Relaxed structures from a DFT study of these cases:
- a 2-atom Sn cluster on bare α-Al2O3(0001)
- a single Sn adatom on bare α-Al2O3(0001)
- a 3-atom Sn cluster on bare α-Al2O3(0001)
- a 4-atom Sn cluster on bare α-Al2O3(0001)
- a 5-atom Sn cluster on bare α-Al2O3(0001)
- a 6-atom Sn cluster on bare α-Al2O3(0001)

They can include metastable forms and reference structures, such as a clean host or a free molecule. Learned potentials proposed many of the starting structures, and made any amorphous part.

A slab (Al56O84Sn6), relaxed in r2SCAN+rVV10 with the first 35 atoms held:
146
Lattice="12.5758 0 0 -6.2879 10.891 0 0 0 25.3" pbc="T T F"
Al 0.001 0 2
Al 8.085 1.556 2
Al 3.594 3.112 2
Al -0.897 4.668 2
Al 7.187 6.224 2
Al 2.696 7.78 2
Al -1.796 9.336 2
O 11.002 0.59 2.137
O 1.299 1.069 2.137
O 3.871 1.453 2.137
O 6.511 2.146 2.137
O 9.383 2.625 2.137
O -0.621 3.009 2.137
O 2.019 3.702 2.137
O 4.892 4.181 2.137
O 7.464 4.565 2.137
O -2.472 5.258 2.137
O 0.401 5.737 2.137
O 2.972 6.121 2.137
O 5.612 6.814 2.137
O -4.091 7.293 2.137
O -1.519 7.677 2.137
O 1.121 8.369 2.137
O 3.994 8.848 2.137
O 6.565 9.233 2.137
O -3.37 9.925 2.137
O -0.498 10.404 2.137
O 2.074 10.789 2.137
Al 5.39 1.038 3.002
Al 0.899 2.593 3.002
Al 8.984 4.149 3.002
Al 4.492 5.705 3.002
Al 0.001 7.261 3.002
Al -4.49 8.817 3.002
Al 3.594 10.373 3.002
Al 2.684 0.515 3.276
Al 10.787 2.075 3.282
Al 6.296 3.64 3.278
Al 1.792 5.194 3.283
Al -2.695 6.739 3.284
Al 5.393 8.299 3.287
Al 0.902 9.843 3.277
O 4.288 0.061 4.276
O 6.796 0.58 4.285
O 9.605 0.934 4.277
O -0.205 1.616 4.275
O 2.329 2.112 4.298
O 5.092 2.492 4.29
O 7.853 3.152 4.301
O 10.381 3.668 4.288
O 0.618 4.035 4.279
O 3.381 4.739 4.28
O 5.892 5.222 4.288
O 8.689 5.584 4.276
O -1.113 6.287 4.277
O 1.401 6.791 4.272
O 4.204 7.156 4.28
O 6.966 7.837 4.279
O -3.105 8.332 4.261
O -0.296 8.744 4.288
O 2.482 9.408 4.274
O 4.991 9.9 4.273
O -4.776 10.271 4.273
Al 8.134 1.54 5.176
Al 3.584 3.158 5.177
Al -0.892 4.67 5.191
Al 7.191 6.227 5.189
Al 2.694 7.785 5.177
Al -1.842 9.3 5.16
Al 6.288 10.882 5.177
Al 5.389 1.04 5.447
Al 0.894 2.592 5.589
Al 8.991 4.162 5.596
Al 4.497 5.726 5.597
Al -0.002 7.259 5.625
Al -4.508 8.802 5.631
Al 3.608 10.358 5.6
O 0.222 5.616 6.446
O -1.527 7.925 6.433
O 1.317 8.28 6.427
O 6.544 9.45 6.445
O -3.169 9.829 6.432
O 8.357 0.12 6.474
O 11.172 0.486 6.479
O 1.121 0.975 6.465
O 9.167 2.523 6.489
O -0.607 3.209 6.481
O 2.22 3.569 6.484
O 4.707 4.07 6.492
O 7.472 4.758 6.486
O -2.296 5.151 6.489
O 2.984 6.321 6.48
O 5.787 6.696 6.491
O 8.303 7.165 6.451
O 3.815 8.748 6.479
O 3.977 1.599 6.582
O 6.578 1.986 6.591
O -0.679 10.455 6.569
Al 2.634 0.45 7.459
Al 10.803 2.075 7.483
Al 6.306 3.689 7.484
Al 1.772 5.231 7.502
Al -2.683 6.764 7.522
Al 5.415 8.305 7.507
Al 0.914 9.792 7.463
Al 8.114 1.543 7.789
Al 3.568 3.139 7.781
Al -0.887 4.726 7.782
Al 7.21 6.278 7.784
Al 2.678 7.775 7.76
Al -1.837 9.27 7.781
Al 6.298 10.856 7.765
Al 5.381 1.004 7.931
O -0.273 8.888 8.531
O 6.914 0.436 8.634
O 9.612 1.132 8.647
O -0.393 1.503 8.627
O 2.46 1.987 8.611
O 5.129 2.63 8.647
O 7.687 3.081 8.637
O -2.004 3.565 8.622
O 0.633 4.247 8.627
O 6.059 5.126 8.634
O 8.711 5.8 8.643
O -1.247 6.258 8.616
O 1.521 6.7 8.579
O 4.202 7.385 8.64
O 6.814 7.787 8.617
O -2.991 8.234 8.592
O 2.304 9.326 8.604
O 5.167 9.785 8.645
O -4.755 10.41 8.566
O -2.188 10.881 8.633
O 3.207 4.648 8.653
Al 0.882 2.589 8.804
Al 8.999 4.15 8.809
Al 4.49 5.741 8.835
Al 3.608 10.368 8.881
Al 0.016 7.311 9.255
Al -4.502 8.811 9.285
Sn 3.544 0.471 10.822
Sn 6.901 0.024 10.905
Sn 5.449 2.658 10.865
Sn 0.978 8.133 11.843
Sn -1.695 8.588 11.881
Sn -4.371 9.36 11.999

A slab (Al56O84Sn6), relaxed in r2SCAN+rVV10 with the first 35 atoms held:
146
Lattice="12.5758 0 0 -6.2879 10.891 0 0 0 25.3" pbc="T T F"
Al 0.001 0 2
Al 8.085 1.556 2
Al 3.594 3.112 2
Al -0.897 4.668 2
Al 7.187 6.224 2
Al 2.696 7.78 2
Al -1.796 9.336 2
O 11.002 0.59 2.137
O 1.299 1.069 2.137
O 3.871 1.453 2.137
O 6.511 2.146 2.137
O 9.383 2.625 2.137
O -0.621 3.009 2.137
O 2.019 3.702 2.137
O 4.892 4.181 2.137
O 7.464 4.565 2.137
O -2.472 5.258 2.137
O 0.401 5.737 2.137
O 2.972 6.121 2.137
O 5.612 6.814 2.137
O -4.091 7.293 2.137
O -1.519 7.677 2.137
O 1.121 8.369 2.137
O 3.994 8.848 2.137
O 6.565 9.233 2.137
O -3.37 9.925 2.137
O -0.498 10.404 2.137
O 2.074 10.789 2.137
Al 5.39 1.038 3.002
Al 0.899 2.593 3.002
Al 8.984 4.149 3.002
Al 4.492 5.705 3.002
Al 0.001 7.261 3.002
Al -4.49 8.817 3.002
Al 3.594 10.373 3.002
Al 2.692 0.522 3.283
Al 10.778 2.069 3.283
Al 6.288 3.633 3.287
Al 1.803 5.178 3.278
Al -2.706 6.743 3.282
Al 5.399 8.299 3.281
Al 0.905 9.864 3.272
O 4.279 0.074 4.277
O 6.787 0.558 4.282
O 9.583 0.928 4.281
O -0.207 1.632 4.275
O 2.301 2.135 4.283
O 5.102 2.488 4.282
O 7.867 3.165 4.288
O 10.376 3.658 4.279
O 0.6 4.075 4.308
O 3.374 4.734 4.282
O 5.896 5.222 4.274
O 8.7 5.59 4.275
O -1.103 6.276 4.294
O 1.402 6.8 4.271
O 4.211 7.153 4.267
O 6.99 7.84 4.266
O -3.06 8.334 4.296
O -0.301 8.715 4.285
O 2.46 9.387 4.279
O 4.988 9.898 4.27
O -4.764 10.271 4.273
Al 2.734 7.775 5.142
Al 0.009 0 5.168
Al 8.078 1.55 5.189
Al 3.6 3.119 5.191
Al -0.946 4.635 5.192
Al 7.19 6.222 5.174
Al -1.809 9.38 5.185
Al 0.009 7.272 5.445
Al 5.383 1.058 5.586
Al 0.905 2.602 5.596
Al 8.966 4.134 5.601
Al 4.502 5.697 5.62
Al -4.487 8.801 5.624
Al 3.608 10.388 5.61
O 11.199 0.504 6.439
O 5.805 6.712 6.427
O 3.769 8.746 6.443
O 6.561 9.45 6.422
O 8.355 0.087 6.47
O 1.129 0.986 6.473
O 3.883 1.657 6.496
O 6.676 2.015 6.508
O 9.196 2.507 6.494
O -0.597 3.253 6.497
O 2.193 3.61 6.497
O 4.703 4.067 6.464
O 7.468 4.755 6.486
O -2.297 5.123 6.479
O 2.943 6.345 6.451
O 8.323 7.161 6.457
O 1.221 8.24 6.534
O -3.154 9.795 6.465
O -0.689 10.31 6.483
O 0.253 5.788 6.59
O -1.412 7.83 6.574
Al 0.888 9.897 7.422
Al 2.687 0.515 7.493
Al 10.771 2.022 7.502
Al 6.277 3.651 7.503
Al 1.857 5.178 7.528
Al 5.412 8.298 7.456
Al -2.765 6.721 7.561
Al 2.77 7.777 7.703
Al 6.296 10.866 7.738
Al 8.11 1.525 7.788
Al 3.608 3.155 7.786
Al -0.937 4.636 7.824
Al 7.15 6.229 7.754
Al -1.849 9.336 7.819
Al -0.074 7.201 7.912
O 4.24 7.328 8.545
O 6.811 7.779 8.547
O 5.139 9.779 8.542
O 6.961 0.408 8.645
O 9.616 1.054 8.626
O -0.386 1.513 8.619
O 2.486 2.021 8.634
O 5.114 2.714 8.649
O 7.675 3.045 8.648
O 0.635 4.261 8.632
O 3.236 4.704 8.639
O 6.029 5.131 8.609
O -1.312 6.197 8.598
O -2.98 8.242 8.644
O -0.231 8.851 8.596
O -4.755 10.445 8.579
Al 5.395 1.059 8.735
O 10.528 3.519 8.657
O 8.661 5.779 8.655
O 1.517 6.812 8.669
O 2.328 9.289 8.711
O -2.184 10.866 8.656
Al 0.905 2.591 8.784
Al 8.955 4.126 8.828
Al 4.524 5.746 9.188
Al -4.534 8.829 9.153
Al 3.684 10.366 9.236
Sn 1.195 8.318 10.316
Sn 6.594 8.587 11.498
Sn 4.42 6.694 11.802
Sn 3.962 9.743 11.913
Sn 2.731 7.869 13.759
Sn 5.599 8.38 14.135

A slab (Al56O84Sn6), relaxed in r2SCAN+rVV10 with the first 35 atoms held:
146
Lattice="12.5758 0 0 -6.2879 10.891 0 0 0 25.3" pbc="T T F"
Al 0.001 0 2
Al 8.085 1.556 2
Al 3.594 3.112 2
Al -0.897 4.668 2
Al 7.187 6.224 2
Al 2.696 7.78 2
Al -1.796 9.336 2
O 11.002 0.59 2.137
O 1.299 1.069 2.137
O 3.871 1.453 2.137
O 6.511 2.146 2.137
O 9.383 2.625 2.137
O -0.621 3.009 2.137
O 2.019 3.702 2.137
O 4.892 4.181 2.137
O 7.464 4.565 2.137
O -2.472 5.258 2.137
O 0.401 5.737 2.137
O 2.972 6.121 2.137
O 5.612 6.814 2.137
O -4.091 7.293 2.137
O -1.519 7.677 2.137
O 1.121 8.369 2.137
O 3.994 8.848 2.137
O 6.565 9.233 2.137
O -3.37 9.925 2.137
O -0.498 10.404 2.137
O 2.074 10.789 2.137
Al 5.39 1.038 3.002
Al 0.899 2.593 3.002
Al 8.984 4.149 3.002
Al 4.492 5.705 3.002
Al 0.001 7.261 3.002
Al -4.49 8.817 3.002
Al 3.594 10.373 3.002
Al 2.701 0.53 3.282
Al 10.777 2.079 3.282
Al 6.285 3.626 3.285
Al 1.799 5.186 3.292
Al -2.689 6.732 3.282
Al 5.378 8.297 3.279
Al 0.907 9.854 3.286
O 4.256 0.038 4.308
O 6.779 0.554 4.282
O 9.593 0.927 4.271
O -0.211 1.634 4.258
O 2.302 2.114 4.285
O 5.094 2.476 4.279
O 7.865 3.182 4.28
O 10.376 3.688 4.27
O 0.617 4.055 4.277
O 3.38 4.731 4.279
O 5.882 5.215 4.268
O 8.686 5.631 4.299
O -1.115 6.299 4.285
O 1.398 6.789 4.284
O 4.21 7.152 4.274
O 6.988 7.83 4.284
O -3.081 8.35 4.299
O -0.278 8.71 4.288
O 2.483 9.396 4.276
O 5.026 9.886 4.285
O -4.781 10.26 4.279
Al -0.001 0.053 5.145
Al 8.08 1.554 5.172
Al 3.596 3.12 5.191
Al -0.895 4.674 5.171
Al 7.136 6.184 5.164
Al 2.7 7.771 5.179
Al -1.746 9.319 5.186
Al -4.486 8.81 5.454
Al 5.382 1.042 5.6
Al 0.917 2.619 5.626
Al 8.988 4.152 5.613
Al 4.467 5.697 5.622
Al 0.016 7.255 5.614
Al 3.582 10.366 5.612
O 11.209 0.477 6.409
O 1.108 0.945 6.449
O 9.204 2.508 6.439
O -0.625 3.237 6.422
O 3.807 8.727 6.426
O 8.359 0.116 6.469
O 3.869 1.652 6.488
O 6.678 2.035 6.474
O 2.222 3.612 6.469
O 4.713 4.073 6.475
O 7.472 4.812 6.463
O -2.288 5.165 6.466
O 0.219 5.647 6.493
O 2.96 6.335 6.475
O 5.81 6.706 6.455
O -1.526 7.896 6.508
O 1.29 8.273 6.5
O -0.721 10.301 6.498
O 8.319 7.312 6.61
O 6.687 9.362 6.559
O -3.319 9.759 6.614
Al 10.794 2.087 7.377
Al 5.323 8.287 7.436
Al 2.667 0.611 7.504
Al 6.278 3.623 7.484
Al 1.808 5.177 7.521
Al -2.661 6.675 7.51
Al 0.95 9.861 7.523
Al 12.515 0.059 7.745
Al 8.111 1.554 7.752
Al 3.563 3.141 7.796
Al -0.857 4.642 7.757
Al 7.182 6.166 7.78
Al 2.696 7.799 7.77
Al -1.77 9.343 7.801
Al -4.516 8.827 7.934
O -0.4 1.594 8.55
O 5.119 9.788 8.492
O 6.966 0.46 8.629
O 9.657 1.11 8.606
O 2.4 2.039 8.61
O 5.098 2.697 8.636
O 7.703 3.095 8.576
O -2.047 3.555 8.551
O 0.638 4.21 8.613
O 6.043 5.113 8.631
O -1.282 6.187 8.649
O 4.226 7.342 8.585
O 6.798 7.768 8.616
O 2.358 9.341 8.628
O -4.814 10.444 8.645
O -2.213 10.876 8.637
O 3.226 4.671 8.665
O 8.716 5.746 8.651
O 1.588 6.682 8.654
O -2.99 8.245 8.674
O -0.272 8.911 8.667
Al 5.39 1.046 8.805
Al 0.021 7.253 8.874
Al 8.982 4.096 9.122
Al 4.506 5.726 9.054
Al 3.65 10.346 9.243
Al 0.866 2.603 9.275
Sn 10.424 2.103 10.704
Sn 6.357 7.752 10.806
Sn -3.16 7.993 10.895
Sn -4.691 10.533 10.868
Sn 4.87 10.306 11.957
Sn 0.506 2.036 12.051

A slab (Al56O84Sn6), relaxed in r2SCAN+rVV10 with the first 35 atoms held:
146
Lattice="12.5758 0 0 -6.2879 10.891 0 0 0 25.3" pbc="T T F"
Al 0.001 0 2
Al 8.085 1.556 2
Al 3.594 3.112 2
Al -0.897 4.668 2
Al 7.187 6.224 2
Al 2.696 7.78 2
Al -1.796 9.336 2
O 11.002 0.59 2.137
O 1.299 1.069 2.137
O 3.871 1.453 2.137
O 6.511 2.146 2.137
O 9.383 2.625 2.137
O -0.621 3.009 2.137
O 2.019 3.702 2.137
O 4.892 4.181 2.137
O 7.464 4.565 2.137
O -2.472 5.258 2.137
O 0.401 5.737 2.137
O 2.972 6.121 2.137
O 5.612 6.814 2.137
O -4.091 7.293 2.137
O -1.519 7.677 2.137
O 1.121 8.369 2.137
O 3.994 8.848 2.137
O 6.565 9.233 2.137
O -3.37 9.925 2.137
O -0.498 10.404 2.137
O 2.074 10.789 2.137
Al 5.39 1.038 3.002
Al 0.899 2.593 3.002
Al 8.984 4.149 3.002
Al 4.492 5.705 3.002
Al 0.001 7.261 3.002
Al -4.49 8.817 3.002
Al 3.594 10.373 3.002
Al 2.697 0.507 3.283
Al 10.77 2.073 3.286
Al 6.299 3.622 3.29
Al 1.794 5.195 3.274
Al -2.696 6.748 3.28
Al 5.395 8.3 3.286
Al 0.898 9.86 3.289
O 4.275 0.083 4.265
O 6.796 0.578 4.285
O 9.6 0.928 4.282
O -0.213 1.609 4.294
O 2.294 2.119 4.281
O 5.108 2.516 4.303
O 7.887 3.171 4.28
O 10.417 3.656 4.296
O 0.602 4.038 4.282
O 3.372 4.707 4.307
O 5.886 5.228 4.289
O 8.714 5.589 4.266
O -1.105 6.298 4.257
O 1.419 6.777 4.29
O 4.192 7.145 4.283
O 6.949 7.827 4.296
O -3.102 8.351 4.26
O -0.275 8.715 4.269
O 2.477 9.402 4.28
O 4.985 9.884 4.279
O -4.801 10.283 4.292
Al -1.8 9.353 5.147
Al 8.101 1.558 5.203
Al 3.594 3.078 5.2
Al -0.908 4.717 5.152
Al 7.229 6.193 5.18
Al 2.692 7.812 5.187
Al 6.251 10.86 5.199
Al 0.886 2.574 5.481
Al 4.496 5.701 5.496
Al 5.427 1.049 5.635
Al 8.993 4.123 5.639
Al -0.006 7.293 5.61
Al -4.498 8.814 5.625
Al 3.583 10.375 5.612
O -2.244 5.128 6.436
O 0.212 5.624 6.431
O 8.278 7.165 6.425
O -1.54 7.893 6.404
O -3.195 9.849 6.428
O -0.675 10.293 6.428
O 8.369 0.097 6.493
O 11.18 0.464 6.489
O 3.891 1.706 6.467
O 6.718 2.07 6.495
O 9.23 2.497 6.485
O 2.121 3.55 6.514
O 7.47 4.769 6.456
O 3.01 6.28 6.506
O 1.324 8.227 6.49
O 3.801 8.746 6.486
O 6.566 9.467 6.492
O 1.132 1.05 6.556
O -0.482 3.155 6.619
O 4.67 4.173 6.614
O 5.683 6.646 6.561
Al 1.754 5.202 7.314
Al -2.684 6.764 7.43
Al 2.743 0.489 7.476
Al 5.392 8.299 7.548
Al 0.868 9.871 7.497
Al 10.75 2.05 7.569
Al 6.383 3.601 7.604
Al -1.801 9.322 7.696
Al 8.085 1.569 7.805
Al -0.944 4.709 7.782
Al 7.244 6.209 7.786
Al 2.664 7.795 7.799
Al 6.28 10.842 7.815
Al 3.663 3.035 7.854
Al 0.864 2.55 8.06
Al 4.565 5.696 8.115
O 8.777 5.776 8.549
O -2.95 8.236 8.52
O 6.947 0.459 8.611
O -0.381 1.499 8.629
O 2.43 1.998 8.601
O -2.026 3.577 8.622
O 0.669 4.241 8.631
O 3.186 4.674 8.614
O 6.095 5.104 8.621
O -1.265 6.249 8.579
O 4.183 7.311 8.599
O 6.83 7.758 8.576
O -0.293 8.899 8.554
O -2.154 10.866 8.558
O 9.597 1.112 8.674
O 5.159 2.61 8.696
O 7.789 3.108 8.69
O 1.501 6.628 8.664
O 2.269 9.29 8.671
O 5.145 9.763 8.677
O -4.735 10.418 8.67
Al 3.569 10.35 8.861
Al 5.415 0.961 9.221
Al 9.04 4.192 9.216
Al -4.462 8.724 9.219
Al -0.089 7.347 9.284
Sn 1.808 5.14 10.274
Sn 1.862 0.216 10.95
Sn -2.658 6.071 11.169
Sn -1.561 10.003 11.259
Sn -0.29 7.406 12.043
Sn -4.081 8.493 12.03

A slab (Al56O84Sn6), relaxed in r2SCAN+rVV10 with the first 35 atoms held:
146
Lattice="12.5758 0 0 -6.2879 10.891 0 0 0 25.3" pbc="T T F"
Al 0.001 0 2
Al 8.085 1.556 2
Al 3.594 3.112 2
Al -0.897 4.668 2
Al 7.187 6.224 2
Al 2.696 7.78 2
Al -1.796 9.336 2
O 11.002 0.59 2.137
O 1.299 1.069 2.137
O 3.871 1.453 2.137
O 6.511 2.146 2.137
O 9.383 2.625 2.137
O -0.621 3.009 2.137
O 2.019 3.702 2.137
O 4.892 4.181 2.137
O 7.464 4.565 2.137
O -2.472 5.258 2.137
O 0.401 5.737 2.137
O 2.972 6.121 2.137
O 5.612 6.814 2.137
O -4.091 7.293 2.137
O -1.519 7.677 2.137
O 1.121 8.369 2.137
O 3.994 8.848 2.137
O 6.565 9.233 2.137
O -3.37 9.925 2.137
O -0.498 10.404 2.137
O 2.074 10.789 2.137
Al 5.39 1.038 3.002
Al 0.899 2.593 3.002
Al 8.984 4.149 3.002
Al 4.492 5.705 3.002
Al 0.001 7.261 3.002
Al -4.49 8.817 3.002
Al 3.594 10.373 3.002
Al 2.701 0.518 3.287
Al 10.781 2.084 3.284
Al 6.288 3.634 3.285
Al 1.796 5.182 3.288
Al -2.695 6.743 3.287
Al 5.395 8.289 3.275
Al 0.89 9.856 3.282
O 4.291 0.063 4.279
O 6.819 0.555 4.301
O 9.588 0.925 4.285
O -0.233 1.603 4.308
O 2.291 2.114 4.291
O 5.106 2.481 4.28
O 7.867 3.178 4.271
O 10.386 3.668 4.279
O 0.601 4.037 4.292
O 3.37 4.732 4.287
O 5.882 5.236 4.265
O 8.699 5.601 4.265
O -1.108 6.288 4.282
O 1.395 6.776 4.281
O 4.191 7.173 4.286
O 6.968 7.852 4.267
O -3.082 8.346 4.278
O -0.28 8.714 4.285
O 2.487 9.384 4.28
O 4.998 9.907 4.279
O -4.768 10.272 4.277
Al 8.087 1.599 5.19
Al 3.596 3.105 5.186
Al -0.91 4.671 5.19
Al 7.19 6.226 5.15
Al 2.67 7.75 5.169
Al -1.792 9.34 5.186
Al -6.249 10.879 5.179
Al 3.597 10.362 5.454
Al 5.393 1.034 5.597
Al 0.886 2.601 5.606
Al 8.979 4.167 5.62
Al 4.491 5.689 5.611
Al -0.014 7.254 5.596
Al -4.468 8.814 5.61
O 7.439 4.787 6.427
O 5.775 6.727 6.431
O 8.295 7.186 6.43
O 6.561 9.47 6.445
O 1.081 0.966 6.495
O 3.878 1.651 6.49
O 6.705 2.015 6.485
O 9.188 2.522 6.455
O -0.627 3.209 6.51
O 2.185 3.595 6.495
O 4.701 4.06 6.45
O -2.281 5.16 6.458
O 0.222 5.648 6.501
O 2.99 6.363 6.493
O -1.511 7.888 6.487
O 1.299 8.251 6.481
O 3.832 8.809 6.526
O -3.18 9.83 6.463
O -0.669 10.308 6.491
O 8.469 0.023 6.555
O 11.072 0.406 6.588
Al 5.461 8.278 7.377
Al 2.694 0.497 7.506
Al 6.289 3.671 7.474
Al 1.804 5.182 7.514
Al -2.729 6.748 7.476
Al 0.872 9.84 7.523
Al 10.74 2.142 7.562
Al 7.179 6.23 7.718
Al 8.077 1.633 7.819
Al 3.602 3.135 7.769
Al -0.934 4.682 7.782
Al 2.678 7.746 7.753
Al -1.831 9.325 7.775
Al -6.253 10.881 7.807
Al 3.552 10.455 7.953
O 6.789 7.79 8.534
O 6.963 0.458 8.619
O 9.597 1.145 8.605
O -0.399 1.522 8.643
O 2.468 2.007 8.625
O 5.121 2.709 8.629
O 7.689 3.154 8.613
O 0.607 4.26 8.644
O 3.227 4.673 8.625
O 6.023 5.156 8.551
O 8.689 5.798 8.555
O -1.325 6.204 8.642
O -2.962 8.232 8.609
O -0.285 8.916 8.643
O 2.378 9.307 8.598
O 5.085 9.759 8.614
O -4.765 10.414 8.644
O -2.194 10.859 8.641
O -2.075 3.609 8.659
O 1.566 6.681 8.66
O 4.207 7.348 8.732
Al 5.386 1.047 8.771
Al 0.895 2.602 8.791
Al -0.021 7.254 8.786
Al 8.951 4.199 9.146
Al 4.524 5.647 9.213
Al -4.499 8.775 9.153
Sn 4.25 8.788 10.4
Sn 7.967 5.273 11.485
Sn 7.366 8.114 11.793
Sn 5.171 5.95 11.925
Sn 5.358 8.16 13.843
Sn 7.326 6.05 14.113

A slab (Al56O84Sn6), relaxed in r2SCAN+rVV10 with the first 35 atoms held:
146
Lattice="12.5758 0 0 -6.2879 10.891 0 0 0 25.3" pbc="T T F"
Al 0.001 0 2
Al 8.085 1.556 2
Al 3.594 3.112 2
Al -0.897 4.668 2
Al 7.187 6.224 2
Al 2.696 7.78 2
Al -1.796 9.336 2
O 11.002 0.59 2.137
O 1.299 1.069 2.137
O 3.871 1.453 2.137
O 6.511 2.146 2.137
O 9.383 2.625 2.137
O -0.621 3.009 2.137
O 2.019 3.702 2.137
O 4.892 4.181 2.137
O 7.464 4.565 2.137
O -2.472 5.258 2.137
O 0.401 5.737 2.137
O 2.972 6.121 2.137
O 5.612 6.814 2.137
O -4.091 7.293 2.137
O -1.519 7.677 2.137
O 1.121 8.369 2.137
O 3.994 8.848 2.137
O 6.565 9.233 2.137
O -3.37 9.925 2.137
O -0.498 10.404 2.137
O 2.074 10.789 2.137
Al 5.39 1.038 3.002
Al 0.899 2.593 3.002
Al 8.984 4.149 3.002
Al 4.492 5.705 3.002
Al 0.001 7.261 3.002
Al -4.49 8.817 3.002
Al 3.594 10.373 3.002
Al 2.688 0.513 3.285
Al 10.788 2.065 3.285
Al 6.286 3.639 3.27
Al 1.798 5.192 3.284
Al -2.692 6.747 3.286
Al 5.389 8.303 3.286
Al 0.9 9.845 3.282
O 4.281 0.06 4.289
O 6.784 0.563 4.272
O 9.594 0.96 4.292
O -0.194 1.623 4.277
O 2.33 2.11 4.304
O 5.095 2.486 4.28
O 7.872 3.153 4.297
O 10.39 3.672 4.295
O 0.632 4.04 4.283
O 3.381 4.737 4.27
O 5.909 5.216 4.282
O 8.689 5.583 4.275
O -1.128 6.269 4.308
O 1.384 6.793 4.274
O 4.206 7.152 4.272
O 6.968 7.844 4.267
O -3.093 8.331 4.276
O -0.308 8.725 4.302
O 2.469 9.411 4.269
O 4.989 9.911 4.267
O -4.772 10.273 4.272
Al 8.081 1.52 5.188
Al 3.593 3.15 5.172
Al -0.854 4.643 5.2
Al 7.183 6.255 5.172
Al 2.686 7.794 5.168
Al -1.834 9.317 5.21
Al -6.282 10.888 5.181
Al 5.383 1.022 5.486
Al 8.991 4.146 5.484
Al 0.921 2.57 5.611
Al 4.475 5.737 5.608
Al -0.013 7.268 5.61
Al -4.498 8.815 5.629
Al 3.618 10.379 5.628
O 4.707 4.074 6.438
O 2.944 6.333 6.436
O 8.296 7.164 6.442
O 3.804 8.733 6.418
O 6.555 9.448 6.43
O 8.379 0.15 6.458
O 11.204 0.515 6.458
O 1.15 0.964 6.498
O 6.636 2.012 6.483
O -0.582 3.215 6.482
O 2.238 3.574 6.486
O 7.512 4.717 6.501
O 0.198 5.631 6.489
O 5.815 6.655 6.467
O -1.527 7.897 6.504
O 1.279 8.278 6.476
O -3.182 9.808 6.465
O 4.004 1.62 6.611
O 9.178 2.618 6.595
O -2.393 5.084 6.57
O -0.672 10.41 6.561
Al 6.259 3.641 7.295
Al 1.844 5.211 7.498
Al 5.387 8.307 7.458
Al 0.928 9.844 7.539
Al 2.661 0.454 7.567
Al 10.839 2.019 7.567
Al -2.745 6.777 7.554
Al 2.713 7.807 7.736
Al 8.15 1.476 7.826
Al 3.59 3.155 7.801
Al -0.849 4.651 7.811
Al 7.17 6.261 7.783
Al -1.865 9.297 7.846
Al 6.296 10.844 7.766
Al 5.353 0.971 8.085
Al 9.073 4.149 8.079
O 4.227 7.346 8.524
O 5.125 9.779 8.54
O 6.929 0.477 8.604
O 5.193 2.679 8.62
O 7.705 3.12 8.591
O -1.988 3.53 8.613
O 0.679 4.242 8.642
O 3.268 4.687 8.622
O 8.672 5.748 8.593
O -1.29 6.196 8.625
O 1.588 6.688 8.62
O 6.788 7.776 8.563
O -0.29 8.908 8.634
O 2.329 9.33 8.598
O -4.782 10.407 8.638
O -2.208 10.851 8.633
O 9.643 1.059 8.669
O -0.347 1.491 8.659
O 2.502 2.015 8.655
O 6.017 5.067 8.684
O -3.01 8.223 8.666
Al 0.01 7.26 8.823
Al 0.925 2.58 8.851
Al 4.445 5.812 9.227
Al -4.558 8.795 9.236
Al 3.625 10.309 9.208
Sn 6.423 3.534 10.247
Sn 4.525 9.161 11.564
Sn 7.229 8.198 11.812
Sn 4.839 6.281 11.876
Sn 7.106 6.052 13.635
Sn 5.166 8.275 14.182
